Relaxed structures from a DFT study of SiCH3 adsorbed on Si-terminated CoSi2(111)

They can include metastable forms and reference structures, such as a clean host or a free molecule. Learned potentials proposed many of the starting structures, and made any amorphous part.

A slab (CCo36H3Si73), relaxed in rev-vdW-DF2 with the first 54 atoms held:
113
Lattice="11.3475 0 0 -5.6737 9.8272 0 0 0 27.5" pbc="T T F"
Si 0 2.184 6
Si 3.783 2.184 6
Si 7.565 2.184 6
Si -1.891 5.46 6
Si 1.891 5.46 6
Si 5.674 5.46 6
Si -3.782 8.735 6
Si 0 8.735 6
Si 3.783 8.735 6
Co 1.891 1.092 6.772
Co 5.674 1.092 6.772
Co 9.456 1.092 6.772
Co 0 4.368 6.772
Co 3.783 4.368 6.772
Co 7.565 4.368 6.772
Co -1.891 7.643 6.772
Co 1.891 7.643 6.772
Co 5.674 7.643 6.772
Si 0 0 7.544
Si 3.783 0 7.544
Si 7.565 0 7.544
Si -1.891 3.276 7.544
Si 1.891 3.276 7.544
Si 5.674 3.276 7.544
Si -3.783 6.552 7.544
Si 0 6.552 7.544
Si 3.783 6.552 7.544
Si 1.891 1.092 9.088
Si 5.674 1.092 9.088
Si 9.456 1.092 9.088
Si 0 4.368 9.088
Si 3.783 4.368 9.088
Si 7.565 4.368 9.088
Si -1.891 7.643 9.088
Si 1.891 7.643 9.088
Si 5.674 7.643 9.088
Co 0 0 9.861
Co 3.783 0 9.861
Co 7.565 0 9.861
Co -1.891 3.276 9.861
Co 1.891 3.276 9.861
Co 5.674 3.276 9.861
Co -3.783 6.552 9.861
Co 0 6.552 9.861
Co 3.783 6.552 9.861
Si 0 2.184 10.633
Si 3.783 2.184 10.633
Si 7.565 2.184 10.633
Si -1.891 5.46 10.633
Si 1.891 5.46 10.633
Si 5.674 5.46 10.633
Si -3.782 8.735 10.633
Si 0 8.735 10.633
Si 3.783 8.735 10.633
Si 1.911 3.249 12.198
Si -1.866 3.267 12.178
Si 5.688 3.267 12.178
Si -3.761 6.541 12.185
Si 0.01 6.546 12.197
Si 3.816 6.548 12.198
Si -5.65 9.813 12.187
Si -1.872 9.813 12.185
Si 1.911 9.81 12.178
Co 7.583 2.174 12.887
Co 1.912 5.447 12.919
Co -3.761 8.723 12.937
Co 0.005 2.165 12.956
Co 3.814 2.164 12.954
Co -1.884 5.441 12.957
Co 5.707 5.442 12.954
Co 0.019 8.738 12.957
Co 3.801 8.74 12.956
Si 1.907 1.079 13.714
Si 5.686 1.081 13.746
Si 9.472 1.083 13.747
Si 0.017 4.36 13.717
Si 3.798 4.359 13.715
Si 7.58 4.362 13.746
Si -1.879 7.637 13.716
Si 1.907 7.633 13.717
Si 5.693 7.637 13.714
Si 7.574 2.179 15.067
Si 1.903 5.453 15.22
Si -0.008 2.162 15.266
Si 3.812 2.16 15.265
Si -1.903 5.447 15.267
Si 5.708 5.446 15.265
Si -3.77 8.728 15.258
Si 0.005 8.752 15.267
Si 3.798 8.754 15.266
Co 1.9 1.09 16.018
Co 0.039 4.378 16.023
Co 3.765 4.378 16.023
Co -1.88 7.637 16.021
Co 1.902 7.604 16.023
Co 5.68 7.637 16.018
Co 5.786 1.146 16.145
Co 9.361 1.147 16.147
Co 7.574 4.243 16.145
Si -0.002 0.001 16.707
Si 3.796 0.001 16.708
Si -1.757 3.348 16.735
Si 1.898 3.27 16.689
Si 5.556 3.344 16.735
Si 0.005 6.548 16.689
Si 3.79 6.549 16.689
Si 7.57 6.54 16.708
Si 1.896 9.675 16.735
Si 7.577 2.177 17.594
C 7.572 2.18 19.484
H 7.546 1.147 19.858
H 6.689 2.719 19.855
H 8.479 2.675 19.859

A slab (CCo36H3Si73), relaxed in rev-vdW-DF2 with the first 54 atoms held:
113
Lattice="11.3475 0 0 -5.6737 9.8272 0 0 0 27.5" pbc="T T F"
Si 0 2.184 6
Si 3.783 2.184 6
Si 7.565 2.184 6
Si -1.891 5.46 6
Si 1.891 5.46 6
Si 5.674 5.46 6
Si -3.782 8.735 6
Si 0 8.735 6
Si 3.783 8.735 6
Co 1.891 1.092 6.772
Co 5.674 1.092 6.772
Co 9.456 1.092 6.772
Co 0 4.368 6.772
Co 3.783 4.368 6.772
Co 7.565 4.368 6.772
Co -1.891 7.643 6.772
Co 1.891 7.643 6.772
Co 5.674 7.643 6.772
Si 0 0 7.544
Si 3.783 0 7.544
Si 7.565 0 7.544
Si -1.891 3.276 7.544
Si 1.891 3.276 7.544
Si 5.674 3.276 7.544
Si -3.783 6.552 7.544
Si 0 6.552 7.544
Si 3.783 6.552 7.544
Si 1.891 1.092 9.088
Si 5.674 1.092 9.088
Si 9.456 1.092 9.088
Si 0 4.368 9.088
Si 3.783 4.368 9.088
Si 7.565 4.368 9.088
Si -1.891 7.643 9.088
Si 1.891 7.643 9.088
Si 5.674 7.643 9.088
Co 0 0 9.861
Co 3.783 0 9.861
Co 7.565 0 9.861
Co -1.891 3.276 9.861
Co 1.891 3.276 9.861
Co 5.674 3.276 9.861
Co -3.783 6.552 9.861
Co 0 6.552 9.861
Co 3.783 6.552 9.861
Si 0 2.184 10.633
Si 3.783 2.184 10.633
Si 7.565 2.184 10.633
Si -1.891 5.46 10.633
Si 1.891 5.46 10.633
Si 5.674 5.46 10.633
Si -3.782 8.735 10.633
Si 0 8.735 10.633
Si 3.783 8.735 10.633
Si -1.872 3.249 12.198
Si 1.904 3.268 12.178
Si 5.697 3.267 12.178
Si -3.774 6.546 12.197
Si 0.032 6.548 12.198
Si 3.803 6.542 12.186
Si -5.656 9.814 12.186
Si -1.872 9.811 12.178
Si 1.914 9.814 12.187
Co 3.799 2.174 12.889
Co -1.872 5.448 12.92
Co 3.802 8.724 12.937
Co 0.03 2.164 12.955
Co 7.568 2.166 12.956
Co 1.923 5.442 12.955
Co 5.679 5.442 12.957
Co -3.765 8.739 12.957
Co 0.017 8.741 12.956
Si 1.903 1.082 13.748
Si 5.688 1.083 13.749
Si 9.47 1.079 13.715
Si 0.014 4.359 13.714
Si 3.797 4.362 13.747
Si 7.581 4.36 13.716
Si -1.877 7.633 13.716
Si 1.909 7.637 13.715
Si 5.684 7.637 13.717
Si 3.79 2.179 15.069
Si -1.881 5.453 15.22
Si 0.028 2.16 15.265
Si 7.556 2.162 15.267
Si 1.925 5.446 15.265
Si 5.661 5.447 15.268
Si 3.794 8.728 15.258
Si -3.779 8.752 15.268
Si 0.014 8.754 15.267
Co 9.464 1.09 16.019
Co -0.019 4.378 16.023
Co 7.603 4.379 16.023
Co -1.882 7.604 16.023
Co 1.896 7.637 16.019
Co 5.684 7.637 16.022
Co 2.002 1.146 16.146
Co 5.578 1.147 16.148
Co 3.79 4.244 16.146
Si 0.013 0.002 16.709
Si 7.562 0.001 16.708
Si -1.886 3.27 16.689
Si 1.773 3.344 16.736
Si 5.807 3.348 16.735
Si -3.778 6.549 16.69
Si 0.007 6.549 16.689
Si 3.787 6.539 16.709
Si -1.887 9.675 16.736
Si 3.794 2.177 17.595
C 3.79 2.179 19.486
H 3.806 1.146 19.86
H 2.886 2.682 19.856
H 4.676 2.711 19.859

A slab (CCo36H3Si73), relaxed in rev-vdW-DF2 with the first 54 atoms held:
113
Lattice="11.3475 0 0 -5.6737 9.8272 0 0 0 27.5" pbc="T T F"
Si 0 2.184 6
Si 3.783 2.184 6
Si 7.565 2.184 6
Si -1.891 5.46 6
Si 1.891 5.46 6
Si 5.674 5.46 6
Si -3.782 8.735 6
Si 0 8.735 6
Si 3.783 8.735 6
Co 1.891 1.092 6.772
Co 5.674 1.092 6.772
Co 9.456 1.092 6.772
Co 0 4.368 6.772
Co 3.783 4.368 6.772
Co 7.565 4.368 6.772
Co -1.891 7.643 6.772
Co 1.891 7.643 6.772
Co 5.674 7.643 6.772
Si 0 0 7.544
Si 3.783 0 7.544
Si 7.565 0 7.544
Si -1.891 3.276 7.544
Si 1.891 3.276 7.544
Si 5.674 3.276 7.544
Si -3.783 6.552 7.544
Si 0 6.552 7.544
Si 3.783 6.552 7.544
Si 1.891 1.092 9.088
Si 5.674 1.092 9.088
Si 9.456 1.092 9.088
Si 0 4.368 9.088
Si 3.783 4.368 9.088
Si 7.565 4.368 9.088
Si -1.891 7.643 9.088
Si 1.891 7.643 9.088
Si 5.674 7.643 9.088
Co 0 0 9.861
Co 3.783 0 9.861
Co 7.565 0 9.861
Co -1.891 3.276 9.861
Co 1.891 3.276 9.861
Co 5.674 3.276 9.861
Co -3.783 6.552 9.861
Co 0 6.552 9.861
Co 3.783 6.552 9.861
Si 0 2.184 10.633
Si 3.783 2.184 10.633
Si 7.565 2.184 10.633
Si -1.891 5.46 10.633
Si 1.891 5.46 10.633
Si 5.674 5.46 10.633
Si -3.782 8.735 10.633
Si 0 8.735 10.633
Si 3.783 8.735 10.633
Si -1.866 3.261 12.175
Si 1.918 3.262 12.176
Si 5.702 3.259 12.193
Si -3.764 6.534 12.193
Si 0.028 6.533 12.192
Si 3.822 6.535 12.193
Si -5.646 9.814 12.192
Si -1.865 9.817 12.191
Si 1.921 9.813 12.19
Co 0.023 2.165 12.943
Co -1.883 5.447 12.933
Co 1.934 5.451 12.933
Co -3.756 8.722 12.934
Co 0.025 8.721 12.945
Co 3.808 8.72 12.937
Co 3.805 2.174 12.952
Co 7.592 2.17 12.953
Co 5.699 5.438 12.952
Si 1.904 1.083 13.708
Si 5.693 1.082 13.71
Si 9.483 1.083 13.712
Si 0.021 4.358 13.66
Si 3.801 4.352 13.734
Si 7.586 4.351 13.733
Si -1.877 7.631 13.711
Si 1.915 7.633 13.712
Si 5.695 7.631 13.715
Si -1.895 5.457 15.244
Si 1.932 5.456 15.244
Si -3.766 8.735 15.247
Si 3.809 8.735 15.249
Si 0.02 2.244 15.26
Si 3.812 2.174 15.262
Si 7.575 2.172 15.262
Si 5.693 5.429 15.269
Si 0.02 8.745 15.252
Co 1.897 1.101 16.004
Co 5.691 1.088 16.024
Co 9.486 1.102 16.009
Co 0.017 4.484 15.952
Co -1.885 7.644 16.02
Co 1.92 7.645 16.022
Co 5.694 7.623 16.022
Co 3.774 4.349 16.058
Co 7.61 4.346 16.058
Si 7.594 -0.001 16.673
Si 5.686 3.282 16.697
Si -3.771 6.551 16.697
Si 0.014 6.614 16.665
Si 3.799 6.552 16.691
Si -5.66 9.809 16.651
Si -1.896 9.826 16.676
Si 1.908 3.235 16.831
Si 9.469 3.235 16.833
Si 0.016 3.956 18.119
C 0.012 4.89 19.754
H -0.882 5.528 19.816
H 0.91 5.523 19.824
H 0.006 4.188 20.599
